Relaxed structures from a DFT study of In on Si's site at the 30° Shockley partial in Si (Fd-3m)

They can include metastable forms and reference structures, such as a clean host or a free molecule. Learned potentials proposed many of the starting structures, and made any amorphous part.

The defect in the dipole's cell (InSi575, net moment 1 μB), relaxed in r2SCAN:
576
Lattice="20.5541 -18.8822 0.9265 19.5229 18.8822 -0.7957 0 0 15.3992" pbc="T T T"
Si 11.992 9.023 -0.317
Si 27.567 9.824 -0.266
Si 16.499 5.887 -0.151
Si 25.382 6.673 -0.18
Si 25.361 9.022 -0.187
Si 14.231 9.807 -0.199
Si 14.259 12.176 -0.175
Si 21.019 2.74 -0.051
Si 16.55 3.53 -0.087
Si 23.227 3.53 -0.078
Si 23.172 5.883 -0.129
Si 18.725 6.666 -0.125
Si 18.706 9.023 -0.138
Si 20.929 9.805 -0.135
Si 20.938 12.162 -0.104
Si 23.158 12.948 -0.132
Si 16.5 12.953 -0.111
Si 23.195 15.305 -0.065
Si 16.563 15.314 -0.035
Si 18.805 16.105 -0.014
Si 12.379 -0.412 0.139
Si 14.551 0.386 0.066
Si 21.119 0.386 0.056
Si 25.76 -2.746 0.24
Si 12.421 -2.78 0.265
Si 28.077 -6.706 0.4
Si 10.287 -6.035 0.435
Si 10.283 -3.727 0.435
In 30.363 -3.412 0.367
Si 30.314 -5.975 0.527
Si 8.047 -6.727 0.554
Si 5.878 -2.774 0.67
Si 5.953 -0.393 0.848
Si 32.763 -2.655 0.887
Si 3.788 0.408 0.942
Si 39.555 -0.409 1.07
Si 37.363 0.398 1.126
Si 4.063 2.762 1.164
Si 6.331 3.527 1.244
Si 32.887 -0.339 1.311
Si 6.375 5.89 1.319
Si 33.121 3.608 1.437
Si 33.135 5.947 1.481
Si 8.624 6.641 1.52
Si 28.702 6.717 1.607
Si 28.688 9.055 1.63
Si 10.885 9.808 1.601
Si 9.185 -0.626 1.716
Si 10.949 2.692 1.68
Si 30.913 2.865 1.652
Si 13.136 5.875 1.681
Si 26.504 5.899 1.732
Si 15.356 9.028 1.739
Si 24.252 9.8 1.748
Si 24.351 2.745 1.846
Si 13.174 3.513 1.761
Si 26.548 3.547 1.78
Si 19.842 5.88 1.809
Si 15.367 6.666 1.759
Si 22.059 6.663 1.797
Si 22.037 9.017 1.786
Si 17.588 9.808 1.785
Si 24.253 12.149 1.775
Si 17.607 12.168 1.816
Si 19.836 12.952 1.831
Si 28.836 -0.363 1.944
Si 24.479 0.39 1.929
Si 17.679 2.743 1.861
Si 19.897 3.525 1.864
Si 19.891 15.31 1.905
Si 22.115 16.107 1.884
Si 15.596 -0.401 2.04
Si 22.273 -0.4 1.971
Si 11.245 0.366 2.036
Si 17.801 0.39 2.001
Si 17.965 -16.114 2.099
Si 20.19 -15.32 2.08
Si 20.175 -3.535 2.109
Si 15.724 -2.755 2.127
Si 22.391 -2.754 2.112
Si 20.24 -12.962 2.153
Si 15.824 -12.156 2.206
Si 22.469 -12.18 2.168
Si 15.822 -9.808 2.23
Si 22.486 -9.819 2.198
Si 18.038 -9.026 2.193
Si 24.717 -9.042 2.243
Si 18.016 -6.673 2.179
Si 24.711 -6.678 2.221
Si 13.57 -5.906 2.243
Si 20.233 -5.89 2.168
Si 13.526 -3.553 2.191
Si 26.886 -3.526 2.225
Si 11.387 -9.065 2.349
Si 26.944 -5.894 2.295
Si 9.169 -2.885 2.327
Si 30.911 0.603 2.263
Si 29.2 -9.861 2.402
Si 11.374 -6.727 2.371
Si 29.055 -2.656 2.427
Si 31.457 -6.706 2.475
Si 6.941 -5.957 2.499
Si 6.961 -3.619 2.545
Si 33.7 -5.911 2.668
Si 7.256 0.364 2.697
Si 33.806 -3.544 2.772
Si 36.054 -2.778 2.851
Si 2.719 -0.407 2.86
Si 0.528 0.399 2.915
Si 36.306 -0.417 3.052
Si 34.155 0.418 3.157
Si 7.477 2.703 3.152
Si 34.212 2.788 3.321
Si 32.029 6.718 3.425
Si 9.747 3.429 3.537
Si 29.795 3.716 3.54
Si 9.753 5.819 3.479
Si 29.79 6.025 3.542
Si 11.999 9.006 3.546
Si 11.992 6.632 3.587
Si 27.581 9.81 3.583
Si 14.317 2.734 3.727
Si 27.648 2.788 3.713
Si 16.493 5.883 3.7
Si 23.182 5.882 3.719
Si 18.719 6.665 3.726
Si 25.392 6.675 3.667
Si 18.705 9.023 3.711
Si 25.367 9.025 3.662
Si 14.232 9.808 3.656
Si 20.929 9.807 3.714
Si 14.253 12.179 3.679
Si 20.944 12.165 3.744
Si 16.498 12.95 3.747
Si 23.166 12.952 3.715
Si 27.697 0.424 3.837
Si 21.027 2.742 3.797
Si 16.542 3.525 3.765
Si 23.235 3.528 3.769
Si 16.579 15.309 3.841
Si 23.217 15.309 3.78
Si 18.956 -0.396 3.916
Si 25.531 -0.4 3.899
Si 14.438 0.384 3.947
Si 21.16 0.389 3.893
Si 18.809 16.105 3.853
Si 21.276 -16.115 3.999
Si 16.894 -15.303 4.05
Si 23.518 -15.322 4.022
Si 19.053 -2.75 4.024
Si 12.225 -0.43 4.046
Si 23.576 -12.962 4.096
Si 16.923 -12.95 4.114
Si 19.141 -12.168 4.087
Si 19.146 -9.812 4.115
Si 21.369 -9.032 4.119
Si 21.349 -6.676 4.103
Si 16.902 -5.893 4.105
Si 23.574 -5.898 4.13
Si 16.847 -3.54 4.05
Si 23.505 -3.541 4.068
Si 12.413 -2.776 4.121
Si 25.719 -2.751 4.106
Si 25.818 -12.188 4.161
Si 12.509 -9.833 4.245
Si 25.844 -9.82 4.182
Si 14.713 -9.029 4.165
Si 14.692 -6.68 4.156
Si 28.094 -6.661 4.248
Si 28.085 -9.042 4.299
Si 10.244 -5.916 4.292
Si 30.334 -5.844 4.347
Si 10.224 -3.555 4.298
Si 30.348 -3.449 4.3
Si 8.045 -6.726 4.406
Si 5.919 -2.793 4.512
Si 6.133 -0.431 4.636
Si 32.641 -2.728 4.662
Si 3.925 0.391 4.746
Si 30.943 0.61 4.716
Si 32.998 -0.397 5.033
Si 39.503 -0.407 4.964
Si 37.312 0.399 5.032
Si 4.084 2.756 5.003
Si 6.346 3.519 5.077
Si 6.385 5.888 5.16
Si 33.134 3.621 5.262
Si 33.14 5.956 5.329
Si 30.935 2.863 5.371
Si 8.631 6.645 5.364
Si 10.876 9.84 5.432
Si 10.922 2.677 5.546
Si 13.129 5.859 5.54
Si 28.698 6.722 5.504
Si 28.688 9.059 5.503
Si 13.16 3.493 5.619
Si 26.538 3.557 5.638
Si 26.498 5.908 5.592
Si 15.361 6.658 5.611
Si 22.06 6.664 5.642
Si 15.356 9.021 5.589
Si 22.036 9.016 5.634
Si 17.59 9.802 5.636
Si 24.25 9.8 5.596
Si 24.249 12.147 5.628
Si 28.99 -0.359 5.679
Si 17.683 2.745 5.706
Si 24.344 2.746 5.703
Si 19.898 3.528 5.709
Si 19.843 5.882 5.655
Si 17.611 12.161 5.665
Si 19.842 12.95 5.679
Si 22.132 16.107 5.728
Si 15.63 -0.403 5.843
Si 22.248 -0.401 5.849
Si 17.825 0.392 5.82
Si 24.446 0.391 5.822
Si 19.908 15.307 5.754
Si 20.186 -15.317 5.939
Si 17.96 -16.113 5.961
Si 20.238 -12.959 6.006
Si 22.467 -12.173 6.022
Si 22.488 -9.813 6.048
Si 18.038 -9.025 6.045
Si 18.012 -6.673 6.034
Si 20.229 -5.891 6.022
Si 13.531 -3.557 6.039
Si 20.165 -3.537 5.965
Si 15.726 -2.756 5.966
Si 22.377 -2.754 5.972
Si 11.089 0.346 5.987
Si 15.827 -12.153 6.053
Si 15.823 -9.805 6.082
Si 24.721 -9.033 6.095
Si 24.715 -6.669 6.069
Si 13.575 -5.909 6.085
Si 26.951 -5.88 6.144
Si 26.919 -3.511 6.051
Si 29.158 -2.691 6.141
Si 11.388 -9.067 6.174
Si 11.378 -6.731 6.171
Si 29.202 -9.854 6.25
Si 31.445 -6.657 6.318
Si 9.144 -2.874 6.304
Si 6.936 -5.96 6.353
Si 6.945 -3.623 6.423
Si 33.691 -5.897 6.524
Si 33.732 -3.527 6.61
Si 35.999 -2.765 6.683
Si 2.783 -0.405 6.66
Si 0.591 0.4 6.728
Si 7.092 0.394 6.65
Si 36.158 -0.4 6.939
Si 9.142 -0.622 6.96
Si 7.448 2.724 7.021
Si 33.949 0.421 7.051
Si 34.161 2.784 7.17
Si 9.746 5.829 7.331
Si 32.029 6.72 7.275
Si 9.732 3.441 7.392
Si 29.852 3.547 7.375
Si 29.831 5.908 7.385
Si 11.984 6.648 7.43
Si 11.991 9.029 7.384
Si 27.567 9.825 7.433
Si 27.661 2.769 7.548
Si 16.5 5.887 7.549
Si 25.377 6.681 7.518
Si 25.359 9.028 7.511
Si 14.231 9.811 7.501
Si 14.255 12.18 7.525
Si 27.852 0.421 7.619
Si 14.333 2.729 7.574
Si 21.015 2.742 7.647
Si 16.551 3.53 7.614
Si 23.223 3.531 7.62
Si 23.171 5.884 7.569
Si 18.726 6.665 7.576
Si 18.708 9.022 7.563
Si 20.931 9.804 7.565
Si 20.94 12.161 7.596
Si 23.159 12.948 7.568
Si 16.499 12.953 7.589
Si 23.203 15.304 7.636
Si 25.638 -0.395 7.719
Si 16.56 15.313 7.665
Si 18.804 16.106 7.686
Si 21.293 -16.114 7.843
Si 12.379 -0.413 7.839
Si 18.91 -0.398 7.776
Si 14.552 0.384 7.766
Si 21.114 0.388 7.752
Si 16.863 -15.316 7.903
Si 23.532 -15.323 7.863
Si 23.583 -12.963 7.94
Si 19.132 -12.173 7.939
Si 16.831 -3.538 7.902
Si 23.528 -3.535 7.905
Si 19.035 -2.751 7.875
Si 25.756 -2.747 7.941
Si 16.91 -12.958 7.966
Si 25.825 -12.192 8.006
Si 19.146 -9.816 7.965
Si 25.846 -9.823 8.03
Si 14.706 -9.032 8.016
Si 21.37 -9.032 7.969
Si 14.681 -6.683 8.009
Si 21.354 -6.674 7.951
Si 16.891 -5.892 7.957
Si 23.58 -5.893 7.978
Si 12.421 -2.78 7.965
Si 12.492 -9.817 8.096
Si 28.085 -9.04 8.148
Si 28.089 -6.659 8.1
Si 10.288 -6.035 8.134
Si 10.283 -3.727 8.134
Si 30.33 -3.443 8.133
Si 30.325 -5.836 8.207
Si 8.048 -6.726 8.254
Si 5.884 -2.773 8.37
Si 32.6 -2.717 8.538
Si 5.955 -0.393 8.548
Si 3.792 0.41 8.642
Si 39.553 -0.408 8.771
Si 37.361 0.397 8.827
Si 4.066 2.765 8.864
Si 6.334 3.53 8.943
Si 32.824 -0.375 8.988
Si 6.377 5.895 9.019
Si 33.117 3.609 9.136
Si 33.134 5.948 9.181
Si 8.626 6.647 9.218
Si 30.907 2.878 9.347
Si 28.7 6.72 9.305
Si 28.687 9.057 9.329
Si 10.876 9.84 9.282
Si 9.186 -0.626 9.416
Si 10.95 2.691 9.379
Si 13.138 5.872 9.376
Si 26.5 5.909 9.426
Si 15.356 9.031 9.439
Si 24.253 9.8 9.449
Si 24.347 2.747 9.541
Si 13.175 3.51 9.459
Si 26.539 3.561 9.468
Si 19.842 5.88 9.509
Si 15.367 6.667 9.458
Si 22.059 6.663 9.498
Si 22.038 9.016 9.487
Si 17.589 9.808 9.484
Si 24.254 12.149 9.475
Si 17.605 12.168 9.516
Si 19.836 12.952 9.53
Si 28.83 -0.372 9.628
Si 24.469 0.392 9.622
Si 17.679 2.743 9.561
Si 19.896 3.525 9.565
Si 19.897 15.309 9.598
Si 22.12 16.107 9.581
Si 15.597 -0.402 9.74
Si 22.266 -0.399 9.665
Si 11.246 0.366 9.736
Si 17.801 0.39 9.701
Si 17.965 -16.116 9.799
Si 20.19 -15.319 9.78
Si 20.165 -3.536 9.803
Si 15.722 -2.756 9.828
Si 22.377 -2.753 9.802
Si 20.24 -12.962 9.852
Si 15.822 -12.157 9.906
Si 22.47 -12.178 9.868
Si 15.821 -9.808 9.93
Si 22.487 -9.818 9.896
Si 18.037 -9.026 9.892
Si 24.719 -9.04 9.943
Si 18.014 -6.674 9.879
Si 24.708 -6.677 9.919
Si 13.569 -5.905 9.943
Si 20.231 -5.891 9.868
Si 13.525 -3.553 9.892
Si 26.898 -3.525 9.906
Si 11.386 -9.062 10.049
Si 26.94 -5.889 9.998
Si 9.171 -2.885 10.027
Si 29.126 -2.703 9.974
Si 30.891 0.619 9.957
Si 29.201 -9.852 10.102
Si 11.374 -6.725 10.071
Si 31.446 -6.656 10.173
Si 6.942 -5.957 10.199
Si 6.963 -3.619 10.246
Si 33.696 -5.903 10.37
Si 7.258 0.364 10.397
Si 33.74 -3.537 10.455
Si 36.013 -2.774 10.524
Si 2.72 -0.407 10.559
Si 0.529 0.399 10.613
Si 36.288 -0.419 10.745
Si 34.12 0.38 10.844
Si 7.477 2.704 10.85
Si 34.198 2.763 11.012
Si 32.027 6.72 11.124
Si 9.747 3.43 11.235
Si 29.791 3.72 11.238
Si 9.752 5.82 11.176
Si 29.788 6.028 11.241
Si 11.998 9.011 11.224
Si 11.991 6.635 11.273
Si 27.582 9.809 11.284
Si 14.318 2.734 11.427
Si 27.64 2.797 11.39
Si 16.494 5.883 11.399
Si 23.182 5.882 11.419
Si 18.72 6.665 11.426
Si 25.393 6.675 11.368
Si 18.705 9.023 11.411
Si 25.368 9.025 11.363
Si 14.229 9.814 11.353
Si 20.929 9.806 11.414
Si 14.246 12.187 11.386
Si 20.944 12.164 11.443
Si 16.493 12.954 11.444
Si 23.166 12.951 11.416
Si 27.67 0.443 11.496
Si 21.027 2.741 11.497
Si 16.543 3.525 11.465
Si 23.235 3.528 11.469
Si 16.57 15.313 11.512
Si 23.217 15.309 11.479
Si 18.804 16.106 11.535
Si 18.956 -0.396 11.615
Si 25.512 -0.396 11.593
Si 14.439 0.384 11.648
Si 21.16 0.388 11.593
Si 21.277 -16.115 11.698
Si 16.882 -15.315 11.747
Si 23.519 -15.322 11.722
Si 23.497 -3.542 11.744
Si 19.054 -2.75 11.724
Si 12.226 -0.43 11.746
Si 16.917 -12.958 11.813
Si 23.576 -12.962 11.796
Si 19.136 -12.173 11.786
Si 19.144 -9.816 11.814
Si 21.367 -9.035 11.817
Si 21.348 -6.678 11.801
Si 16.903 -5.893 11.805
Si 23.573 -5.899 11.829
Si 16.847 -3.54 11.751
Si 12.414 -2.775 11.823
Si 25.704 -2.748 11.776
Si 25.818 -12.188 11.861
Si 12.508 -9.831 11.944
Si 25.843 -9.82 11.882
Si 14.713 -9.028 11.865
Si 14.693 -6.679 11.856
Si 28.091 -6.66 11.95
Si 28.084 -9.041 12
Si 10.244 -5.915 11.993
Si 10.224 -3.554 12
Si 30.326 -3.44 11.952
Si 8.045 -6.726 12.107
Si 30.326 -5.834 12.063
Si 5.919 -2.793 12.212
Si 6.133 -0.431 12.335
Si 32.617 -2.734 12.379
Si 3.925 0.39 12.445
Si 30.927 0.615 12.411
Si 32.975 -0.403 12.742
Si 39.497 -0.409 12.657
Si 37.304 0.397 12.725
Si 4.083 2.754 12.702
Si 6.345 3.517 12.776
Si 6.384 5.884 12.859
Si 33.131 3.619 12.953
Si 33.139 5.954 13.024
Si 30.932 2.866 13.069
Si 8.63 6.641 13.062
Si 10.883 9.819 13.117
Si 10.921 2.679 13.244
Si 13.127 5.864 13.233
Si 28.698 6.72 13.206
Si 28.688 9.057 13.204
Si 28.939 -0.316 13.328
Si 13.158 3.497 13.315
Si 26.542 3.549 13.333
Si 26.5 5.901 13.291
Si 15.36 6.659 13.308
Si 22.061 6.663 13.343
Si 15.354 9.023 13.286
Si 22.036 9.016 13.334
Si 17.588 9.804 13.333
Si 24.251 9.798 13.297
Si 24.249 12.146 13.328
Si 17.684 2.744 13.406
Si 24.345 2.746 13.403
Si 19.9 3.526 13.411
Si 19.844 5.881 13.355
Si 17.61 12.164 13.362
Si 19.84 12.95 13.376
Si 19.898 15.308 13.445
Si 22.125 16.107 13.424
Si 15.632 -0.402 13.544
Si 22.248 -0.402 13.549
Si 17.828 0.391 13.521
Si 24.443 0.392 13.523
Si 20.183 -15.319 13.636
Si 17.956 -16.116 13.656
Si 20.236 -12.961 13.704
Si 22.464 -12.175 13.72
Si 22.485 -9.815 13.746
Si 18.039 -9.025 13.744
Si 18.014 -6.672 13.733
Si 20.231 -5.891 13.721
Si 13.533 -3.556 13.74
Si 20.173 -3.536 13.663
Si 26.872 -3.507 13.714
Si 15.729 -2.756 13.668
Si 22.388 -2.755 13.666
Si 29.049 -2.621 13.7
Si 11.089 0.347 13.686
Si 15.827 -12.154 13.751
Si 15.823 -9.805 13.78
Si 24.718 -9.036 13.794
Si 24.717 -6.671 13.769
Si 13.575 -5.909 13.785
Si 26.951 -5.88 13.846
Si 11.388 -9.068 13.874
Si 11.378 -6.731 13.872
Si 29.201 -9.859 13.95
Si 31.446 -6.69 14.019
Si 9.143 -2.874 14.005
Si 6.935 -5.96 14.053
Si 6.943 -3.623 14.124
Si 33.683 -5.892 14.235
Si 33.763 -3.517 14.317
Si 7.091 0.393 14.35
Si 36.022 -2.766 14.365
Si 2.78 -0.406 14.357
Si 0.586 0.396 14.424
Si 36.161 -0.401 14.635
Si 9.141 -0.622 14.66
Si 33.956 0.435 14.745
Si 7.447 2.723 14.721
Si 34.164 2.793 14.863
Si 9.745 5.828 15.03
Si 32.031 6.716 14.973
Si 9.731 3.44 15.092
Si 29.854 3.54 15.08
Si 29.832 5.903 15.086
Si 11.985 6.644 15.129
Si 27.851 0.415 15.321
Si 14.331 2.733 15.273
Si 27.662 2.762 15.251
Si 25.637 -0.396 15.421
Si 21.287 -16.119 15.541
Si 18.914 -0.398 15.477
Si 16.866 -15.313 15.6
Si 23.525 -15.33 15.562
Si 23.574 -12.974 15.639
Si 19.133 -12.172 15.638
Si 16.838 -3.538 15.602
Si 23.534 -3.534 15.608
Si 19.045 -2.752 15.575
Si 16.912 -12.956 15.664
Si 25.814 -12.21 15.705
Si 19.147 -9.815 15.665
Si 25.83 -9.847 15.728
Si 14.707 -9.033 15.716
Si 21.371 -9.031 15.669
Si 14.682 -6.683 15.708
Si 21.357 -6.674 15.651
Si 16.893 -5.892 15.656
Si 23.584 -5.893 15.678
Si 12.493 -9.819 15.795
Si 28.06 -9.073 15.848
